Relaxed surfaces of Tl2TiO3 (P21/m)

Miller indices refer to the conventional cell with roughly a = 8.2 Å, b = 3.8 Å, c = 7.9 Å, beta = 104.8°. A slab's termination, or an adsorbate's site, needn't be the most stable one. Unless it was free, the lattice is the bulk crystal's, which may come from another functional.

A (001) slab (12 O, 4 Ti and 8 Tl atoms), relaxed in r2SCAN:
24
Lattice="3.8292 0 0 0 8.0547 0 0 0 29.363" pbc="T T F"
Tl 2.872 2.149 7.371
O 0.957 1.055 8.346
Tl 0.957 5.355 9.281
Ti 0.957 0.979 10.126
O 2.872 1.375 10.39
O 0.957 7.328 10.73
O 2.872 4.716 10.823
O 0.957 2.646 11.251
Ti 2.872 3.052 11.506
Tl 2.872 6.735 12.268
O 2.872 3.028 13.304
Tl 0.957 1.521 14.079
Tl 2.872 4.549 15.284
O 0.957 3.041 16.059
Tl 0.957 7.389 17.095
Ti 0.957 3.018 17.857
O 2.872 3.423 18.112
O 0.957 1.354 18.54
O 2.872 6.796 18.633
O 0.957 4.695 18.973
Ti 2.872 5.091 19.237
Tl 2.872 0.715 20.082
O 2.872 5.014 21.017
Tl 0.957 3.92 21.992

A (101) slab (18 O, 6 Ti and 12 Tl atoms), relaxed in r2SCAN:
36
Lattice="3.8292 0 0 0 12.7417 0 0 0 30.6649" pbc="T T F"
Tl 0.957 1.87 7.624
Tl 2.872 10.756 7.576
O 2.872 2.264 9.005
O 0.957 10.489 8.982
O 0.957 0.769 10.405
O 2.872 11.971 10.419
Ti 2.872 1.243 10.477
Ti 0.957 11.497 10.464
O 2.872 2.195 11.995
O 0.957 10.53 11.973
Tl 2.872 4.669 12.223
Tl 0.957 8.06 12.226
Tl 2.872 11.066 13.529
Tl 0.957 1.674 13.557
O 0.957 4.131 13.833
O 2.872 8.609 13.83
Ti 0.957 5.129 15.333
O 2.872 5.606 15.334
O 0.957 7.137 15.331
Ti 2.872 7.613 15.332
O 0.957 4.133 16.835
O 2.872 8.611 16.832
Tl 0.957 1.676 17.136
Tl 2.872 11.068 17.108
Tl 2.872 4.683 18.439
Tl 0.957 8.073 18.442
O 2.872 2.213 18.691
O 0.957 10.548 18.67
O 0.957 0.771 20.245
Ti 2.872 1.246 20.201
Ti 0.957 11.5 20.188
O 2.872 11.974 20.26
O 2.872 2.254 21.683
O 0.957 10.479 21.66
Tl 2.872 10.872 23.041
Tl 0.957 1.986 23.089
